Relaxed structures from a DFT study of CH3C(O)CHC(CH2)O adsorbed on Co/Si-terminated CoSi(100) precovered with 15.4 Si per nm²

They can include metastable forms and reference structures, such as a clean host or a free molecule. Learned potentials proposed many of the starting structures, and made any amorphous part.

A slab (C5Co48H6O2Si66), relaxed in rev-vdW-DF2 with the first 48 atoms held:
127
Lattice="12.4992 0 0 -3.1248 9.3744 0 0 0 27.5" pbc="T T F"
Co 0 2.219 6
Co 6.25 2.219 6
Co 3.125 5.344 6
Co 9.374 5.344 6
Co 0 8.469 6
Co 6.25 8.469 6
Si 0.983 0 6.055
Si 7.232 0 6.055
Si 4.107 3.125 6.055
Si 10.357 3.125 6.055
Si 0.983 6.25 6.055
Si 7.232 6.25 6.055
Si 4.687 0.58 6.874
Si 10.937 0.58 6.874
Co 2.468 1.562 6.929
Co 8.718 1.562 6.929
Si 1.562 3.704 6.874
Si 7.812 3.704 6.874
Co -0.657 4.687 6.929
Co 5.593 4.687 6.929
Si -1.562 6.829 6.874
Si 4.687 6.829 6.874
Co 2.468 7.812 6.929
Co 8.718 7.812 6.929
Co 4.687 2.468 8.21
Co 10.937 2.468 8.21
Co 1.562 5.593 8.21
Co 7.812 5.593 8.21
Co -1.562 8.718 8.21
Co 4.687 8.718 8.21
Si 0.58 1.562 8.264
Si 6.829 1.562 8.264
Si 3.704 4.687 8.264
Si 9.954 4.687 8.264
Si 0.58 7.812 8.264
Si 6.829 7.812 8.264
Co 5.344 0 9.138
Co 11.594 0 9.138
Si 3.125 0.983 9.084
Si 9.374 0.983 9.084
Co 2.219 3.125 9.138
Co 8.469 3.125 9.138
Si 0 4.107 9.084
Si 6.25 4.107 9.084
Co -0.906 6.25 9.138
Co 5.344 6.25 9.138
Si 3.125 7.232 9.084
Si 9.374 7.232 9.084
Co -0.001 2.216 10.415
Co 6.255 2.203 10.448
Co 3.124 5.345 10.417
Co 9.374 5.334 10.439
Co 0.005 8.454 10.448
Co 6.245 8.465 10.429
Si 7.233 0 10.498
Si 4.121 3.111 10.476
Si 10.351 3.139 10.471
Si 0.98 6.263 10.481
Si 7.241 6.253 10.498
Si -2.136 9.369 10.483
Si 4.699 0.573 11.283
Si 10.93 0.579 11.267
Co 2.509 1.544 11.307
Si 1.565 3.701 11.26
Si 7.816 3.709 11.302
Co 5.62 4.692 11.324
Si -1.567 6.835 11.294
Si 4.705 6.828 11.286
Co 8.713 7.822 11.339
Co 8.703 1.559 11.381
Co -0.651 4.697 11.355
Co 2.468 7.833 11.386
Co 10.949 2.443 12.616
Si 3.719 4.638 12.636
Co 1.574 5.554 12.65
Si 0.628 1.59 12.672
Co 4.709 2.398 12.677
Co 7.839 5.583 12.706
Co -1.534 8.729 12.674
Co 4.714 8.664 12.693
Si 6.83 1.519 12.812
Si 9.975 4.643 12.791
Si 0.596 7.791 12.78
Si 6.867 7.817 12.812
Co 11.63 0.052 13.548
Si 3.151 0.867 13.483
Si 9.368 0.876 13.495
Co 2.245 3.048 13.464
Si 0.024 4.037 13.485
Si 6.226 4.018 13.469
Co -0.961 6.224 13.531
Si 3.159 7.06 13.456
Si 9.386 7.167 13.454
Co 8.395 3.094 13.6
Co 5.321 6.162 13.58
Co 2.289 9.234 13.943
Si 11.198 2.067 14.829
Si 0.897 0.054 15.041
Si 4.017 3.02 14.998
Si 1.687 5.552 14.996
Si 4.458 8.804 14.97
Si 8.482 4.733 15.271
Si 6.934 6.502 15.312
Si 4.013 5.318 15.387
Si -0.915 7.534 15.486
Si 5.583 1.409 15.626
Si 1.834 2.158 15.641
Si -1.731 5.384 15.65
Si 1.433 7.838 15.564
Si 8.073 8.566 15.731
Si 7.668 2.566 15.796
Si 0.123 3.884 15.925
Si 9.395 0.935 15.977
Si 4.993 7.01 16.535
H 3.837 0.734 17.239
O 2.215 7.962 17.164
C 4.913 0.904 17.423
C 2.513 9.09 17.795
H 5.072 1.763 18.087
O 4.863 7.219 18.239
C 3.548 9.151 18.764
C 4.577 8.266 19.005
H 6.657 0.668 19.391
H 6.539 8.598 19.765
C 5.518 8.438 20.151
H 5.546 7.513 20.748
H 5.236 9.278 20.796

A slab (C5Co48H6O2Si66), relaxed in rev-vdW-DF2 with the first 48 atoms held:
127
Lattice="12.4992 0 0 -3.1248 9.3744 0 0 0 27.5" pbc="T T F"
Co 0 2.219 6
Co 6.25 2.219 6
Co 3.125 5.344 6
Co 9.374 5.344 6
Co 0 8.469 6
Co 6.25 8.469 6
Si 0.983 0 6.055
Si 7.232 0 6.055
Si 4.107 3.125 6.055
Si 10.357 3.125 6.055
Si 0.983 6.25 6.055
Si 7.232 6.25 6.055
Si 4.687 0.58 6.874
Si 10.937 0.58 6.874
Co 2.468 1.562 6.929
Co 8.718 1.562 6.929
Si 1.562 3.704 6.874
Si 7.812 3.704 6.874
Co -0.657 4.687 6.929
Co 5.593 4.687 6.929
Si -1.562 6.829 6.874
Si 4.687 6.829 6.874
Co 2.468 7.812 6.929
Co 8.718 7.812 6.929
Co 4.687 2.468 8.21
Co 10.937 2.468 8.21
Co 1.562 5.593 8.21
Co 7.812 5.593 8.21
Co -1.562 8.718 8.21
Co 4.687 8.718 8.21
Si 0.58 1.562 8.264
Si 6.829 1.562 8.264
Si 3.704 4.687 8.264
Si 9.954 4.687 8.264
Si 0.58 7.812 8.264
Si 6.829 7.812 8.264
Co 5.344 0 9.138
Co 11.594 0 9.138
Si 3.125 0.983 9.084
Si 9.374 0.983 9.084
Co 2.219 3.125 9.138
Co 8.469 3.125 9.138
Si 0 4.107 9.084
Si 6.25 4.107 9.084
Co -0.906 6.25 9.138
Co 5.344 6.25 9.138
Si 3.125 7.232 9.084
Si 9.374 7.232 9.084
Co -0.003 2.207 10.408
Co 6.261 2.21 10.432
Co 3.127 5.35 10.418
Co 9.389 5.339 10.435
Co 6.243 8.455 10.436
Si 7.239 0.012 10.498
Si 4.119 3.127 10.469
Si 10.356 3.125 10.482
Si 0.983 6.261 10.47
Si 7.241 6.254 10.48
Co -0.001 8.451 10.453
Si -2.143 9.348 10.5
Si 4.7 0.587 11.284
Si 10.924 0.578 11.267
Co 2.473 1.534 11.315
Si 1.567 3.7 11.25
Si 7.814 3.703 11.294
Co 5.604 4.707 11.323
Si -1.547 6.834 11.325
Si 4.695 6.843 11.297
Co 8.742 7.79 11.347
Co 8.702 1.575 11.395
Co -0.639 4.687 11.352
Co 2.477 7.843 11.364
Co 4.709 2.444 12.626
Co 1.571 5.576 12.621
Si 0.579 1.544 12.718
Co 10.928 2.453 12.652
Si 3.708 4.645 12.682
Si 10.004 4.679 12.721
Co 7.857 5.54 12.659
Si 0.617 7.805 12.732
Co 4.692 8.712 12.718
Si 6.842 1.61 12.799
Si 6.827 7.757 12.798
Co -1.507 8.691 12.792
Co 2.236 3.02 13.432
Si 0.074 3.939 13.447
Co 8.462 9.332 13.434
Si 9.429 0.844 13.505
Si 3.171 0.923 13.45
Si 6.207 4.066 13.467
Si 3.145 7.127 13.455
Si 9.351 7.147 13.515
Co -0.875 6.167 13.624
Co 5.296 6.167 13.606
Co 8.423 3.203 13.765
Co 5.339 0.039 13.882
Si 10.417 2.78 14.921
Si 4.339 9.11 14.948
Si 8.38 5.193 15.012
Si 1.464 5.894 14.952
Si 0.494 0.373 15.229
Si 3.6 3.29 15.219
Si -1.012 8.067 15.216
Si 3.855 5.641 15.431
Si 6.596 6.67 15.508
Si 7.743 8.773 15.513
Si 5.224 1.633 15.608
Si 1.362 2.593 15.592
Si 1.327 8.137 15.557
Si 7.537 2.335 15.676
Si -0.272 4.386 15.839
Si 10.491 6.003 15.755
Si 9.242 0.882 16.459
Si 4.713 7.415 16.676
O 2.058 8.178 17.119
C 4.708 1.123 17.429
H 3.627 0.906 17.461
C 2.434 9.343 17.742
O 9.047 0.08 17.93
H 4.927 2.002 18.054
C 4.801 8.55 18.278
C 6.735 0.064 18.401
H 6.929 1.002 18.931
H 6.143 7.255 19.393
C 5.213 7.821 19.546
H 4.416 7.128 19.853
H 5.375 8.549 20.357

A slab (C5Co48H6O2Si66), relaxed in rev-vdW-DF2 with the first 48 atoms held:
127
Lattice="12.4992 0 0 -3.1248 9.3744 0 0 0 27.5" pbc="T T F"
Co 0 2.219 6
Co 6.25 2.219 6
Co 3.125 5.344 6
Co 9.374 5.344 6
Co 0 8.469 6
Co 6.25 8.469 6
Si 0.983 0 6.055
Si 7.232 0 6.055
Si 4.107 3.125 6.055
Si 10.357 3.125 6.055
Si 0.983 6.25 6.055
Si 7.232 6.25 6.055
Si 4.687 0.58 6.874
Si 10.937 0.58 6.874
Co 2.468 1.562 6.929
Co 8.718 1.562 6.929
Si 1.562 3.704 6.874
Si 7.812 3.704 6.874
Co -0.657 4.687 6.929
Co 5.593 4.687 6.929
Si -1.562 6.829 6.874
Si 4.687 6.829 6.874
Co 2.468 7.812 6.929
Co 8.718 7.812 6.929
Co 4.687 2.468 8.21
Co 10.937 2.468 8.21
Co 1.562 5.593 8.21
Co 7.812 5.593 8.21
Co -1.562 8.718 8.21
Co 4.687 8.718 8.21
Si 0.58 1.562 8.264
Si 6.829 1.562 8.264
Si 3.704 4.687 8.264
Si 9.954 4.687 8.264
Si 0.58 7.812 8.264
Si 6.829 7.812 8.264
Co 5.344 0 9.138
Co 11.594 0 9.138
Si 3.125 0.983 9.084
Si 9.374 0.983 9.084
Co 2.219 3.125 9.138
Co 8.469 3.125 9.138
Si 0 4.107 9.084
Si 6.25 4.107 9.084
Co -0.906 6.25 9.138
Co 5.344 6.25 9.138
Si 3.125 7.232 9.084
Si 9.374 7.232 9.084
Co 0.001 2.213 10.426
Co 9.37 5.322 10.412
Co 3.134 5.354 10.431
Co 0.019 8.475 10.448
Co 6.235 8.466 10.434
Si 1.001 0.008 10.481
Co 6.234 2.185 10.454
Si 4.11 3.114 10.493
Si 10.347 3.113 10.477
Si 0.994 6.277 10.481
Si 7.234 6.252 10.455
Si 4.103 9.367 10.515
Si 4.695 0.589 11.34
Si 10.942 0.577 11.273
Si 1.564 3.711 11.277
Si 7.792 3.686 11.262
Co -0.651 4.679 11.313
Co 5.579 4.684 11.327
Si -1.566 6.833 11.256
Si 4.7 6.832 11.309
Co 8.753 7.823 11.286
Co 8.702 1.534 11.388
Co 2.501 1.58 11.364
Co 2.498 7.843 11.416
Co 1.603 5.553 12.636
Co 7.809 5.584 12.579
Si 6.912 7.84 12.643
Si 0.626 1.598 12.67
Co 10.93 2.396 12.667
Si 9.936 4.628 12.727
Si 3.721 4.669 12.719
Co -1.52 8.71 12.654
Co 4.666 2.466 12.761
Si 0.577 7.769 12.761
Co 4.762 8.647 12.788
Si 6.811 1.461 12.853
Si 6.269 4.001 13.441
Si -0.074 4.072 13.442
Co -1.012 6.18 13.433
Si 9.37 7.117 13.431
Si 3.127 0.893 13.543
Co 8.395 3.103 13.477
Co 8.576 9.371 13.541
Si 9.355 0.97 13.614
Co 5.416 6.174 13.645
Si 3.163 7.155 13.562
Co 2.102 3.146 13.707
Co 2.162 9.264 13.796
Si 11.414 1.848 14.912
Si 7.472 6.173 14.868
Si 5.556 8.186 14.938
Si 1.984 5.393 14.96
Si -2.063 9.337 14.972
Si 4.38 2.889 15.161
Si 8.826 4.317 15.437
Si -0.874 7.337 15.388
Si 7.926 2.2 15.548
Si 4.293 5.318 15.539
Si 1.424 7.796 15.457
Si -1.365 5.086 15.556
Si 5.849 1.104 15.721
Si 8.194 8.312 15.673
Si 2.246 1.881 15.846
Si 0.535 3.53 15.787
Si 9.706 0.761 16.225
Si 4.48 7.322 16.854
O 1.723 7.779 17.109
C 6.022 0.429 17.522
C 2.965 8.273 17.641
H 6.914 0.895 17.971
H 5.144 0.752 18.113
O 5.348 7.228 18.312
C 3.204 7.848 19.063
C 4.438 7.389 19.356
H 2.443 8.007 19.829
H 5.327 5.965 20.671
C 4.99 7.014 20.683
H 5.87 7.633 20.917
H 4.239 7.144 21.471

A slab (C5Co48H6O2Si66), relaxed in rev-vdW-DF2 with the first 48 atoms held:
127
Lattice="12.4992 0 0 -3.1248 9.3744 0 0 0 27.5" pbc="T T F"
Co 0 2.219 6
Co 6.25 2.219 6
Co 3.125 5.344 6
Co 9.374 5.344 6
Co 0 8.469 6
Co 6.25 8.469 6
Si 0.983 0 6.055
Si 7.232 0 6.055
Si 4.107 3.125 6.055
Si 10.357 3.125 6.055
Si 0.983 6.25 6.055
Si 7.232 6.25 6.055
Si 4.687 0.58 6.874
Si 10.937 0.58 6.874
Co 2.468 1.562 6.929
Co 8.718 1.562 6.929
Si 1.562 3.704 6.874
Si 7.812 3.704 6.874
Co -0.657 4.687 6.929
Co 5.593 4.687 6.929
Si -1.562 6.829 6.874
Si 4.687 6.829 6.874
Co 2.468 7.812 6.929
Co 8.718 7.812 6.929
Co 4.687 2.468 8.21
Co 10.937 2.468 8.21
Co 1.562 5.593 8.21
Co 7.812 5.593 8.21
Co -1.562 8.718 8.21
Co 4.687 8.718 8.21
Si 0.58 1.562 8.264
Si 6.829 1.562 8.264
Si 3.704 4.687 8.264
Si 9.954 4.687 8.264
Si 0.58 7.812 8.264
Si 6.829 7.812 8.264
Co 5.344 0 9.138
Co 11.594 0 9.138
Si 3.125 0.983 9.084
Si 9.374 0.983 9.084
Co 2.219 3.125 9.138
Co 8.469 3.125 9.138
Si 0 4.107 9.084
Si 6.25 4.107 9.084
Co -0.906 6.25 9.138
Co 5.344 6.25 9.138
Si 3.125 7.232 9.084
Si 9.374 7.232 9.084
Co 0.011 2.215 10.427
Co 6.238 2.196 10.44
Co 3.127 5.338 10.433
Co 9.364 5.332 10.434
Co 6.25 8.463 10.421
Si 0.998 0.008 10.495
Si 7.232 0.004 10.473
Si 4.111 3.115 10.487
Si 10.359 3.128 10.474
Si 7.236 6.248 10.481
Si 0.982 6.263 10.485
Co 0.007 8.47 10.454
Si 4.689 0.584 11.289
Si 10.942 0.586 11.269
Co 8.728 1.559 11.346
Si 1.564 3.708 11.287
Si 7.802 3.702 11.284
Co -0.65 4.69 11.33
Co 5.602 4.672 11.338
Si -1.566 6.847 11.271
Si 4.701 6.808 11.274
Co 8.732 7.833 11.322
Co 2.501 1.575 11.377
Co 2.456 7.839 11.376
Co 4.738 8.668 12.615
Si 6.828 1.503 12.748
Si 0.628 1.596 12.699
Co 4.698 2.397 12.718
Co 10.967 2.42 12.657
Si 3.733 4.635 12.716
Si 9.944 4.628 12.744
Co 1.594 5.55 12.662
Co 7.795 5.59 12.67
Si 6.867 7.832 12.704
Co -1.521 8.733 12.701
Si 0.599 7.785 12.811
Si 3.161 7.08 13.419
Si 9.376 7.149 13.428
Si 9.361 0.907 13.501
Co 8.447 3.058 13.511
Si 6.273 3.997 13.503
Si -0.062 4.08 13.47
Co -1.007 6.207 13.464
Co 11.61 0.031 13.568
Si 3.155 0.895 13.559
Co 5.34 6.204 13.594
Co 2.142 3.144 13.687
Co 2.336 9.195 13.966
Si 4.553 8.728 14.845
Si 11.376 1.891 14.947
Si 4.451 2.841 15.038
Si 1.967 5.473 15.027
Si 7.534 6.22 14.991
Si -2.127 9.354 15.054
Si 8.929 4.364 15.41
Si -0.86 7.387 15.394
Si 4.259 5.155 15.472
Si 8.124 2.218 15.626
Si -1.286 5.114 15.599
Si 1.431 7.8 15.586
Si 8.245 8.429 15.731
Si 5.986 1.214 15.789
Si 2.285 1.861 15.833
Si 0.625 3.576 15.8
Si 5.538 6.945 16.141
Si 9.524 0.452 16.336
O 1.717 7.998 17.257
C 5.97 0.656 17.639
C 2.905 8.557 17.679
O 5.752 9.288 17.809
C 3.92 7.708 18.006
C 5.382 7.925 17.965
H 5.009 0.979 18.074
H 3.629 6.653 18.067
H 6.801 1.135 18.169
H 7.283 7.297 18.785
C 6.214 7.243 19.033
H 5.926 6.185 19.133
H 6.051 7.741 20.003

A slab (C5Co48H6O2Si66), relaxed in rev-vdW-DF2 with the first 48 atoms held:
127
Lattice="12.4992 0 0 -3.1248 9.3744 0 0 0 27.5" pbc="T T F"
Co 0 2.219 6
Co 6.25 2.219 6
Co 3.125 5.344 6
Co 9.374 5.344 6
Co 0 8.469 6
Co 6.25 8.469 6
Si 0.983 0 6.055
Si 7.232 0 6.055
Si 4.107 3.125 6.055
Si 10.357 3.125 6.055
Si 0.983 6.25 6.055
Si 7.232 6.25 6.055
Si 4.687 0.58 6.874
Si 10.937 0.58 6.874
Co 2.468 1.562 6.929
Co 8.718 1.562 6.929
Si 1.562 3.704 6.874
Si 7.812 3.704 6.874
Co -0.657 4.687 6.929
Co 5.593 4.687 6.929
Si -1.562 6.829 6.874
Si 4.687 6.829 6.874
Co 2.468 7.812 6.929
Co 8.718 7.812 6.929
Co 4.687 2.468 8.21
Co 10.937 2.468 8.21
Co 1.562 5.593 8.21
Co 7.812 5.593 8.21
Co -1.562 8.718 8.21
Co 4.687 8.718 8.21
Si 0.58 1.562 8.264
Si 6.829 1.562 8.264
Si 3.704 4.687 8.264
Si 9.954 4.687 8.264
Si 0.58 7.812 8.264
Si 6.829 7.812 8.264
Co 5.344 0 9.138
Co 11.594 0 9.138
Si 3.125 0.983 9.084
Si 9.374 0.983 9.084
Co 2.219 3.125 9.138
Co 8.469 3.125 9.138
Si 0 4.107 9.084
Si 6.25 4.107 9.084
Co -0.906 6.25 9.138
Co 5.344 6.25 9.138
Si 3.125 7.232 9.084
Si 9.374 7.232 9.084
Co -0.009 2.206 10.425
Co 3.133 5.333 10.422
Co 9.352 5.307 10.447
Co 0.003 8.468 10.432
Co 6.258 8.472 10.437
Si 0.997 0.003 10.48
Si 7.24 0.026 10.469
Co 6.25 2.219 10.451
Si 4.123 3.126 10.485
Si 10.34 3.112 10.492
Si 0.981 6.248 10.462
Si 7.24 6.238 10.495
Si 4.689 0.601 11.291
Si 10.952 0.566 11.292
Co 2.513 1.588 11.349
Si 1.552 3.697 11.269
Si 7.804 3.704 11.343
Co -0.68 4.675 11.329
Si -1.577 6.822 11.269
Si 4.701 6.832 11.264
Co 2.475 7.815 11.3
Co 8.747 7.798 11.325
Co 8.717 1.574 11.411
Co 5.616 4.697 11.358
Co 1.591 5.528 12.613
Co 4.735 8.704 12.632
Si 0.627 1.568 12.665
Co 10.944 2.386 12.695
Si 3.715 4.661 12.702
Si 0.566 7.76 12.73
Si 6.9 7.822 12.711
Co -1.529 8.714 12.655
Si 6.817 1.502 12.779
Co 4.711 2.496 12.754
Si 9.915 4.587 12.798
Co 7.792 5.593 12.771
Si -0.052 4.059 13.44
Si 3.128 7.167 13.368
Si 3.163 0.926 13.489
Si 6.241 4.112 13.546
Co -0.98 6.184 13.474
Si 9.408 7.128 13.469
Co 2.122 9.291 13.489
Co 8.581 9.335 13.547
Si 9.382 0.912 13.594
Co 2.106 3.136 13.634
Co 5.277 6.276 13.559
Co 8.361 3.013 13.733
Si 5.137 8.287 14.841
Si 11.537 1.87 14.918
Si 2.197 5.351 14.944
Si -1.858 9.296 15.027
Si 4.802 2.737 15.16
Si 7.889 6.01 15.227
Si 1.695 7.812 15.261
Si -0.599 7.324 15.423
Si 4.498 5.101 15.469
Si 7.121 2.122 15.565
Si 9.243 4.076 15.596
Si -1.075 5.053 15.572
Si 0.801 3.451 15.709
Si 2.561 1.871 15.767
Si 8.634 8.278 15.779
Si 9.99 0.426 15.931
Si 3.345 9.248 15.957
Si 5.912 6.75 16.421
O 9.206 3.232 17.063
C 8.166 2.254 17.287
C 8.929 0.906 17.553
O 5.783 7.882 17.888
C 5.089 9.025 17.891
C 3.663 8.957 17.958
H 3.269 7.969 18.213
H 9.751 1.092 18.274
H 7.091 3.84 18.255
H 6.271 0.396 18.47
C 7.334 2.785 18.455
H 6.381 2.258 18.597
H 7.909 2.739 19.395
